Relaxed structures: Al(111) on KBr(110) (rock salt structure)

The metal film is strained to fit the substrate, and the learned potential PET-MAD placed it. DFT then relaxed the substrate's upper half and the film's two nearest planes, with the rest of the film rigid.

The substrate's slab alone (12 Br and 12 K atoms), relaxed in r2SCAN+rVV10:
24
Lattice="4.6221 0 0 0 19.6099 0 0 0 28.3566" pbc="T T F"
Br 0.005 3.266 5.5
K 4.619 6.532 5.529
Br 0.005 9.803 5.5
K 4.619 13.068 5.529
Br 0.005 16.339 5.5
K 4.619 19.605 5.529
Br 2.311 0 7.754
K 2.311 3.268 7.754
Br 2.311 6.537 7.754
K 2.311 9.805 7.754
Br 2.311 13.073 7.754
K 2.311 16.341 7.754
Br 0.002 3.299 10.123
Br 4.62 9.819 10.121
K 4.621 13.106 10.141
Br 4.619 16.39 10.121
K 4.621 0.027 10.155
K 4.621 6.572 10.156
K 2.316 3.313 12.325
K 2.309 9.881 12.33
K 2.305 16.37 12.335
Br 2.306 0.057 12.423
Br 2.305 6.573 12.423
Br 2.309 13.12 12.36

The substrate's slab alone (12 Br and 12 K atoms), relaxed in r2SCAN+rVV10:
24
Lattice="4.6221 0 0 0 19.6099 0 0 0 28.3566" pbc="T T F"
Br 0.005 3.266 5.5
K 4.619 6.532 5.529
Br 0.005 9.803 5.5
K 4.619 13.068 5.529
Br 0.005 16.339 5.5
K 4.619 19.605 5.529
Br 2.311 0 7.754
K 2.311 3.268 7.754
Br 2.311 6.537 7.754
K 2.311 9.805 7.754
Br 2.311 13.073 7.754
K 2.311 16.341 7.754
K 0 0 10.065
Br 0 3.268 10.065
K 0 6.537 10.065
Br 0 9.805 10.065
K 0 13.073 10.065
Br 0 16.341 10.065
K 2.309 3.263 12.29
Br 2.309 6.531 12.312
K 2.309 9.8 12.29
Br 2.309 13.068 12.312
K 2.309 16.336 12.29
Br 2.309 19.605 12.312

The strained film alone (56 Al atoms), relaxed in r2SCAN+rVV10:
56
Lattice="4.6221 0 0 0 19.6099 0 0 0 28.3566" pbc="T T F"
Al 2.391 0.624 14.421
Al 0.08 2.025 14.421
Al 2.391 3.425 14.421
Al 0.08 4.826 14.421
Al 2.391 6.227 14.421
Al 0.08 7.628 14.421
Al 2.391 9.028 14.421
Al 0.08 10.429 14.421
Al 2.391 11.83 14.421
Al 0.08 13.23 14.421
Al 2.391 14.631 14.421
Al 0.08 16.032 14.421
Al 2.391 17.433 14.421
Al 0.08 18.833 14.421
Al 3.931 0.624 16.845
Al 1.62 2.025 16.845
Al 3.931 3.425 16.845
Al 1.62 4.826 16.845
Al 3.931 6.227 16.845
Al 1.62 7.628 16.845
Al 3.931 9.028 16.845
Al 1.62 10.429 16.845
Al 3.931 11.83 16.845
Al 1.62 13.23 16.845
Al 3.931 14.631 16.845
Al 1.62 16.032 16.845
Al 3.931 17.432 16.845
Al 1.62 18.833 16.845
Al 0.871 0.623 19.196
Al 3.182 2.024 19.196
Al 0.871 3.425 19.196
Al 3.182 4.825 19.196
Al 0.871 6.226 19.196
Al 3.182 7.627 19.196
Al 0.871 9.027 19.196
Al 3.182 10.428 19.196
Al 0.871 11.829 19.196
Al 3.182 13.229 19.196
Al 0.871 14.63 19.196
Al 3.182 16.031 19.196
Al 0.871 17.432 19.196
Al 3.182 18.832 19.196
Al 2.412 0.623 21.5
Al 0.101 2.024 21.5
Al 2.412 3.425 21.5
Al 0.101 4.825 21.5
Al 2.412 6.226 21.5
Al 0.101 7.627 21.5
Al 2.412 9.027 21.5
Al 0.101 10.428 21.5
Al 2.412 11.829 21.5
Al 0.101 13.229 21.5
Al 2.412 14.63 21.5
Al 0.101 16.031 21.5
Al 2.412 17.432 21.5
Al 0.101 18.832 21.5
